Relaxed surfaces of Sr4Cu2O7 (C2/m)

Miller indices refer to the conventional cell with roughly a = 12.9 Å, b = 3.7 Å, c = 7.7 Å, beta = 107.4°. A slab's termination, or an adsorbate's site, needn't be the most stable one. Unless it was free, the lattice is the bulk crystal's, which may come from another functional.

A (11-2) slab (16 Cu, 56 O and 32 Sr atoms), relaxed in r2SCAN+U:
104
Lattice="10.1801 0 0 -3.2304 13.1169 0 0 0 26.1858" pbc="T T F"
O 6.705 12.962 7.925
O 2.488 1.893 8.066
O 0.688 8.334 8.086
Cu 1.104 0.869 8.527
O 4.23 5.548 8.946
O 2.629 12.05 8.902
Sr 4.42 0.949 9.017
O 6.539 2.64 9.023
Sr 2.089 3.974 9.044
Sr 2.716 7.521 9.029
O 4.862 9.172 9.016
Sr 0.447 10.49 8.99
O -0.976 12.519 9.04
O -0.024 2.409 9.086
Cu 5.364 4.087 9.073
Cu 3.755 10.638 9.068
Sr 8.134 0.691 9.189
O 0.609 5.948 9.206
Cu -0.473 7.488 9.167
O -1.669 8.964 9.238
Sr 7.029 11 9.208
Sr 8.672 4.343 9.254
Sr 6.423 7.332 9.29
O 6.489 5.035 10.165
O 4.142 3.123 10.27
O 4.773 11.503 10.282
O 2.465 9.667 10.35
O -1.55 6.67 10.469
O 10.171 0.013 10.733
O 4.311 0.755 11.573
O 1.943 3.865 11.594
O 2.635 7.344 11.632
O 0.279 10.384 11.595
Sr -0.039 2.234 11.723
Cu 3.161 2.347 11.656
Sr 4.277 5.41 11.731
Cu 1.459 8.883 11.669
Sr -1.069 12.441 11.693
Sr 6.344 2.734 11.751
O 8.688 4.229 11.782
Cu 7.469 5.781 11.776
Sr 0.537 5.86 11.777
O 6.266 7.382 11.805
Sr -1.736 8.833 11.817
Sr 4.657 9.313 11.804
Sr 2.638 11.954 11.752
O 7.92 0.765 11.879
O 6.998 10.827 11.896
Cu 5.827 12.328 11.891
O 2.015 1.469 12.956
O 4.237 3.214 13.048
O 0.346 8.045 12.974
O 2.55 9.796 13.138
O 6.441 4.965 13.212
O 4.773 11.542 13.229
Cu 0.961 0.682 14.295
O -0.21 2.183 14.289
O -1.132 12.246 14.306
Sr 4.15 1.057 14.434
Sr 2.131 3.697 14.382
Sr 8.523 4.177 14.368
O 0.521 5.628 14.38
Cu -0.681 7.23 14.41
Sr 6.25 7.151 14.409
O -1.9 8.781 14.403
Sr 0.443 10.277 14.435
Sr 7.857 0.569 14.493
Cu 5.329 4.127 14.517
Sr 2.51 7.601 14.455
Cu 3.627 10.663 14.53
Sr 6.827 10.776 14.463
O 6.508 2.626 14.591
O 4.152 5.667 14.554
O 4.845 9.145 14.591
O 2.477 12.256 14.612
O 6.796 12.998 15.453
O 8.338 6.341 15.717
O 4.323 3.344 15.836
O 2.015 1.507 15.904
O 2.646 9.888 15.916
O 0.298 7.976 16.021
O 8.457 4.047 16.947
Sr 0.364 5.679 16.895
Sr -1.884 8.668 16.932
Sr -0.241 2.01 16.978
Cu 7.261 5.523 17.019
O 6.178 7.062 16.98
Sr -1.347 12.319 16.997
O 7.764 0.492 17.145
Cu 3.032 2.373 17.118
Cu 1.424 8.924 17.113
Sr 4.698 9.037 17.141
O 6.812 10.602 17.1
Sr 6.341 2.52 17.196
O 1.926 3.839 17.169
Sr 4.072 5.49 17.157
O 2.558 7.462 17.239
O 0.249 10.371 17.163
Sr 2.368 12.062 17.169
O 4.159 0.961 17.284
Cu 5.684 12.141 17.659
O 6.1 4.677 18.1
O 4.3 11.118 18.119
O 0.082 0.049 18.26

A (11-1) slab (12 Cu, 42 O and 24 Sr atoms), relaxed in r2SCAN+U:
78
Lattice="8.6034 0 0 3.0597 12.319 0 0 0 25.1284" pbc="T T F"
Sr 3.318 4.896 7.978
Sr 9.149 11.056 7.978
O 4.163 0.344 8.112
O 9.995 6.504 8.112
Cu 2.96 1.735 8.338
Cu 8.792 7.894 8.338
O 1.586 3.005 8.368
O 7.418 9.165 8.368
O 5.876 5.182 8.457
O 3.104 11.342 8.457
Sr 8.33 4.772 8.87
Sr 5.558 10.932 8.87
O 4.057 2.948 9.173
O 9.889 9.108 9.173
Sr 8.52 1.25 9.449
Sr 5.748 7.409 9.449
O 6.873 3.036 9.896
O 4.101 9.195 9.896
O 2.264 0.829 10.005
Cu 5.429 4.246 10.016
O 8.095 6.988 10.005
Cu 2.658 10.406 10.016
O 4.015 5.554 10.283
O 9.847 11.713 10.283
Sr 4.912 1.082 10.604
Sr 2.14 7.241 10.604
Sr 2.466 3.322 11.158
Sr 8.298 9.482 11.158
O 9.166 4.947 11.388
O 6.394 11.106 11.388
Cu 1.96 0.132 11.697
O 5.044 3.503 11.741
Cu 7.791 6.292 11.697
O 10.876 9.663 11.741
O 0.533 1.412 11.897
O 6.365 7.572 11.897
Sr 7.505 3.203 12.332
Sr 4.734 9.362 12.332
O 3.25 1.391 12.564
O 9.081 7.551 12.564
Sr 4.826 5.74 12.797
Sr 10.657 11.899 12.797
O 5.966 1.371 13.231
O 3.195 7.53 13.231
Cu 4.539 2.651 13.431
O 7.287 5.439 13.387
Cu 10.371 8.81 13.431
O 4.515 11.599 13.387
O 3.165 3.995 13.74
O 8.997 10.155 13.74
Sr 9.865 5.62 13.971
Sr 7.093 11.78 13.971
Sr 1.588 1.701 14.525
Sr 7.419 7.861 14.525
O 8.316 3.389 14.845
O 5.544 9.548 14.845
O 4.236 1.954 15.124
Cu 6.902 4.696 15.113
O 10.067 8.113 15.124
Cu 4.13 10.856 15.113
O 5.458 5.907 15.233
O 11.289 12.066 15.233
Sr 6.583 1.533 15.679
Sr 3.811 7.693 15.679
O 8.274 5.994 15.955
O 5.502 12.154 15.955
Sr 4.001 4.17 16.259
Sr 9.833 10.329 16.259
O 6.455 3.76 16.671
O 3.684 9.92 16.671
Cu 3.539 1.048 16.791
O 2.141 5.937 16.76
Cu 9.371 7.208 16.791
O 7.973 12.096 16.76
O 2.336 2.439 17.016
O 8.168 8.598 17.016
Sr 9.013 4.046 17.15
Sr 6.242 10.206 17.15

A (11-2) slab (16 Cu, 56 O and 32 Sr atoms), relaxed in r2SCAN+U with the first 46 atoms held:
104
Lattice="10.1801 0 0 -3.2304 13.1169 0 0 0 26.0317" pbc="T T F"
O 7.745 0.499 11.629
O 8.472 4.023 11.649
O 6.13 7.058 11.629
O 6.857 10.582 11.649
Sr -0.094 2.066 11.745
Sr 6.349 2.518 11.747
Sr 4.072 5.493 11.743
Cu 7.324 5.573 11.678
Sr 0.335 5.945 11.744
Sr -1.709 8.625 11.745
Sr 4.734 9.077 11.747
Sr 2.457 12.051 11.743
Cu 5.709 12.132 11.678
Sr -1.28 12.503 11.744
Cu 3.097 2.438 11.811
O 1.949 3.988 11.841
Cu 1.482 8.996 11.811
O 0.334 10.546 11.841
O 4.291 0.954 11.861
O 2.676 7.512 11.861
O 6.156 4.7 12.939
O 4.541 11.258 12.939
O 8.402 6.452 13.093
O 6.787 13.01 13.093
O 2.083 1.645 13.247
O 0.468 8.204 13.247
O 6.29 2.357 14.345
O 3.948 5.391 14.325
O 4.675 8.916 14.345
O 2.333 11.95 14.325
Sr 7.904 0.4 14.442
Sr 4.167 0.852 14.443
Sr 1.89 3.827 14.439
Cu 5.142 3.907 14.374
Sr 8.333 4.279 14.44
Sr 6.289 6.959 14.442
Sr 2.552 7.41 14.443
Sr 0.275 10.385 14.439
Cu 3.527 10.465 14.374
Sr 6.718 10.837 14.44
Cu 0.915 0.772 14.508
O -0.233 2.322 14.537
Cu -0.7 7.33 14.508
O -1.848 8.88 14.537
O 0.494 5.846 14.557
O -1.121 12.404 14.557
O 3.972 3.094 7.902
O 2.357 9.652 7.902
O 6.698 5.117 8.07
O 5.083 11.675 8.07
Cu 5.311 4.104 8.554
Cu 3.695 10.663 8.554
O -0.119 2.18 8.94
O -1.734 8.738 8.94
Sr 7.891 0.629 9.025
Sr 8.606 4.176 9.045
O 0.517 5.848 9.013
Sr 6.276 7.187 9.025
Sr 6.991 10.734 9.045
O -1.098 12.406 9.013
Cu 1.015 0.752 9.062
Sr 4.295 1.102 9.124
O 6.465 2.635 9.068
Sr 2.159 3.937 9.148
O 4.188 5.636 9.093
Cu -0.6 7.311 9.062
Sr 2.68 7.66 9.124
O 4.85 9.193 9.068
Sr 0.543 10.496 9.148
O 2.573 12.195 9.093
O 2.058 1.616 10.257
O 8.32 6.345 10.35
O 0.443 8.174 10.257
O 6.705 12.904 10.349
O 4.215 3.272 10.695
O 2.6 9.831 10.695
O 3.996 3.041 15.779
O 2.381 9.6 15.779
O 10.115 0.008 15.887
O 8.5 6.566 15.887
O 6.15 4.71 15.966
O 4.535 11.268 15.966
Sr 6.216 2.439 16.906
Sr 3.961 5.335 16.892
Sr 4.601 8.998 16.906
Sr 2.345 11.894 16.892
O 4.111 0.718 16.979
O 1.818 3.743 17.007
O 2.496 7.277 16.979
O 0.203 10.302 17.007
Cu 2.904 2.2 17.05
Cu 7.253 5.622 17.134
Cu 1.288 8.759 17.05
Cu 5.638 12.18 17.134
O 7.707 0.543 17.166
Sr -0.289 2.166 17.171
Sr 0.333 5.738 17.163
O 6.092 7.101 17.166
Sr -1.905 8.724 17.171
Sr -1.282 12.296 17.163
O 8.379 4.149 17.28
O 6.764 10.707 17.28
O 1.734 1.331 18.108
O 0.118 7.89 18.108

A (20-3) slab (12 Cu, 42 O and 24 Sr atoms), relaxed in r2SCAN+U:
78
Lattice="3.8482 0 0 -1.9241 18.6599 0 0 0 30.0688" pbc="T T F"
Sr 1.924 10.36 7.847
Cu 1.924 6.127 8.285
O 1.924 8.036 8.266
O 1.924 18.638 8.427
O 0 6.193 8.513
Sr 1.924 1.759 8.731
O 1.924 4.268 8.671
O 1.924 12.453 9.127
Sr 0 16.928 9.06
O 0 10.639 9.163
Cu 0 12.636 9.228
O 0 14.51 9.321
Sr 0 8.177 9.864
Sr 0 4.524 10.229
O 0 2.05 10.492
Cu 0 0.152 10.589
O 1.924 0.186 10.765
O 1.924 16.911 10.845
Sr 1.924 14.322 11.014
O 0 12.565 11.249
Sr 1.924 11.004 11.509
O 1.924 8.498 11.658
O 0 6.555 11.782
Cu 1.924 6.581 11.89
O 1.924 4.681 12.047
Sr 1.924 2.248 12.313
Sr 0 17.16 12.656
O 0 14.745 13.103
Cu 0 12.845 13.24
O 1.924 12.855 13.369
O 0 10.936 13.508
Sr 0 8.412 13.663
O 1.924 6.746 13.861
O 0 2.497 14.006
Sr 0 5.052 13.978
O 1.924 0.553 14.111
Cu 0 0.581 14.241
O 1.924 17.338 14.344
Sr 1.924 14.915 14.807
Sr 1.924 11.217 15.261
O 1.924 8.795 15.725
Cu 1.924 6.891 15.827
O 0 6.919 15.957
Sr 1.924 2.42 16.09
O 1.924 4.975 16.062
O 0 0.727 16.207
Sr 0 17.72 16.405
O 0 15.196 16.56
O 1.924 13.277 16.699
Cu 0 13.287 16.829
O 0 11.387 16.966
Sr 0 8.972 17.412
Sr 0 5.225 17.755
O 0 2.792 18.021
Cu 0 0.892 18.178
O 1.924 0.917 18.286
O 1.924 17.635 18.41
Sr 1.924 15.128 18.56
O 0 13.567 18.82
Sr 1.924 11.81 19.054
O 1.924 9.22 19.224
O 0 7.286 19.302
Cu 1.924 7.32 19.479
O 1.924 5.423 19.577
Sr 1.924 2.949 19.84
Sr 0 17.955 20.204
O 0 11.622 20.747
Cu 0 13.496 20.841
O 1.924 13.679 20.942
O 0 15.493 20.905
Sr 0 9.203 21.009
Sr 0 5.714 21.338
O 0 3.205 21.397
O 1.924 1.28 21.555
O 1.924 7.495 21.642
Cu 0 1.346 21.783
O 1.924 18.096 21.802
Sr 1.924 15.773 22.221

A (11-3) slab (20 Cu, 70 O and 40 Sr atoms), relaxed in r2SCAN+U:
130
Lattice="12.762 0 0 -1.4165 13.4344 0 0 0 25.9005" pbc="T T F"
O 11.036 13.321 7.84
Sr 7.235 1.847 7.936
Sr 6.469 8.56 7.917
O 7.707 6.516 8.013
O 6.963 13.198 8.05
Cu 8.363 4.819 8.244
O 9.264 3.158 8.289
O 8.503 9.843 8.298
Cu 7.629 11.515 8.263
O 2.575 1.522 8.591
O 1.664 8.132 8.603
Cu 0.999 0.698 8.758
Sr 10.583 0.95 8.821
Sr 9.777 7.76 8.896
Sr 11.541 4.487 9.147
O 6.001 10.601 9.123
Sr 10.836 11.308 9.087
O 0.001 2.364 9.164
O 6.759 3.895 9.158
O -0.769 9.077 9.31
Cu 0.2 7.441 9.397
O 0.368 12.504 9.419
O 1.011 5.75 9.574
Sr 1.518 10.276 9.598
Sr 2.238 3.596 9.664
O 9.289 5.399 9.698
O 8.526 12.07 9.723
Sr 4.012 0.247 9.989
Sr 3.263 6.985 9.976
O 6.266 1.48 10.107
O 5.525 8.183 10.093
O 3.699 11.544 10.134
Cu 5.372 3.214 10.179
O 4.43 4.852 10.155
Cu 4.631 9.915 10.161
O 11.553 6.76 10.422
Sr 6.794 6.035 10.626
Sr 6.081 12.748 10.618
O 10.718 13.394 10.69
Sr 8.546 3.191 11.051
Sr 7.795 9.926 11.051
O 3.938 2.441 11.157
O 3.215 9.159 11.176
O 9.088 7.79 11.295
O 9.801 1.005 11.364
Cu 10.018 6.021 11.43
Cu 9.271 12.729 11.528
O 11.001 4.31 11.602
O 10.209 11.073 11.698
Sr 12.179 2.138 11.756
Sr 11.395 8.903 11.819
O 6.288 3.835 11.89
O 5.535 10.553 11.902
O 1.562 3.473 12.096
Sr 0.446 5.645 12.116
O 0.825 10.173 12.087
Sr -0.244 12.383 12.053
Cu 1.784 8.517 12.344
Cu 2.557 1.815 12.365
O 3.456 0.074 12.465
O 2.715 6.81 12.499
O 7.85 12.043 12.548
O 8.62 5.315 12.553
Sr 4.03 4.671 12.778
Sr 3.287 11.372 12.763
Sr 5.607 1.738 13.136
Sr 4.864 8.44 13.121
O 0.273 7.794 13.35
O 1.045 1.068 13.353
O 6.181 6.299 13.403
O 5.439 13.037 13.436
Cu 6.338 11.296 13.535
Cu 7.111 4.594 13.557
Sr 9.138 0.729 13.847
O 8.069 2.939 13.814
Sr 8.449 7.467 13.785
O 7.332 9.638 13.804
O 3.36 2.557 13.998
O 2.606 9.276 14.009
Sr 10.263 4.208 14.083
Sr 9.477 10.973 14.145
O 11.448 2.039 14.203
O 10.655 8.801 14.3
Cu 12.386 0.383 14.373
Cu 11.638 7.09 14.472
O -0.906 12.107 14.537
O -0.194 5.32 14.607
O 5.682 3.953 14.722
O 4.956 10.67 14.742
Sr 1.1 3.185 14.849
Sr 0.349 9.92 14.849
O 9.522 13.151 15.211
Sr 2.814 0.362 15.281
Sr 2.1 7.076 15.273
O 10.103 6.351 15.48
Cu 4.264 3.196 15.738
O 4.464 8.258 15.744
Cu 3.523 9.897 15.721
O 5.195 1.567 15.766
O 3.371 4.926 15.807
O 2.628 11.631 15.793
Sr 5.632 6.126 15.925
Sr 4.883 12.863 15.911
O 0.369 1.041 16.178
O -0.395 7.711 16.203
Sr 6.656 9.515 16.236
Sr 7.377 2.835 16.304
O 7.883 7.361 16.327
O 8.527 0.608 16.482
Cu 8.694 5.67 16.505
O 9.663 4.033 16.592
O 2.136 9.215 16.742
O 8.893 10.747 16.738
Sr 10.82 1.802 16.814
O 2.894 2.509 16.777
Sr 10.115 8.624 16.754
Sr 11.88 5.351 17.005
Sr 11.074 12.161 17.08
Cu 7.896 12.413 17.143
O 7.229 4.978 17.299
O 6.319 11.589 17.309
Cu 1.268 1.596 17.637
O 0.394 3.268 17.603
O -0.369 9.952 17.612
Cu 0.533 8.292 17.657
O 1.188 6.595 17.888
O 0.516 13.348 17.85
Sr 2.426 4.552 17.984
Sr 1.66 11.263 17.964
O 9.205 13.224 18.061

A (021) slab (12 Cu, 42 O and 24 Sr atoms), relaxed in r2SCAN+U:
78
Lattice="8.6034 0 0 2.1991 11.2546 0 0 0 26.2731" pbc="T T F"
Sr 4.427 1.702 7.757
O 8.138 11.055 7.924
O 4.301 4.216 8.023
Cu 9.6 9.904 8.135
O 2.189 8.466 8.279
Sr 4.02 6.741 8.549
O 2.225 11.191 8.662
Sr 6.657 4.42 8.88
O 6.685 7.088 8.935
O 2.791 0.524 8.964
Cu 1.123 1.419 8.968
O 8.409 2.737 8.997
Sr 6.532 9.665 9.245
Sr 9.221 7.048 9.562
O 2.377 5.318 9.741
Cu 3.728 3.966 9.803
O 5.09 2.595 9.95
O 8.896 9.445 9.926
Sr 6.972 0.922 10.232
O 4.988 5.375 10.447
Sr 2.935 9.794 10.528
O 4.892 8.199 10.629
Cu 6.274 6.866 10.773
O 7.677 5.568 10.936
O 0.93 1.22 10.973
Sr 0.757 3.736 11.105
Sr 3.379 1.152 11.395
O 3.187 3.591 11.586
O 7.173 10.567 11.563
Cu 8.615 9.304 11.771
O 10.012 7.93 11.857
Sr 3.322 6.293 12.102
O 9.901 10.752 12.235
Sr 5.766 3.955 12.381
O 7.652 2.324 12.593
O 5.963 6.708 12.633
Cu 0.398 0.938 12.742
O 4.007 10.913 12.893
Sr 5.667 9.134 13.007
Sr 8.385 6.524 13.265
O 1.442 4.745 13.38
Cu 2.852 3.466 13.531
O 8.089 8.95 13.64
O 4.201 2.079 13.679
Sr 6.087 0.449 13.892
O 4.151 4.906 14.038
Sr 2.127 9.365 14.171
O 4.04 7.728 14.416
Cu 5.437 6.354 14.502
O 8.666 0.813 14.686
O 6.879 5.091 14.709
Sr 8.474 3.252 14.878
Sr 2.493 0.668 15.168
O 2.32 3.183 15.301
O 6.375 10.09 15.336
Cu 7.778 8.792 15.5
O 9.16 7.46 15.643
Sr 2.514 5.864 15.744
O 9.064 10.284 15.826
Sr 4.881 3.481 16.04
O 6.764 1.808 16.323
O 5.156 6.213 16.346
Cu 8.125 0.438 16.47
O 3.071 10.34 16.532
Sr 4.831 8.611 16.71
Sr 7.52 5.993 17.028
O 3.444 1.666 17.276
Cu 2.127 2.984 17.304
O 9.062 3.88 17.308
O 7.367 8.57 17.338
Sr 7.395 11.239 17.393
O 3.225 4.468 17.61
Sr 10.032 8.918 17.724
O 3.26 7.193 17.994
Cu 4.452 5.754 18.138
O 7.552 0.188 18.25
O 5.914 4.604 18.349
Sr 7.426 2.702 18.515
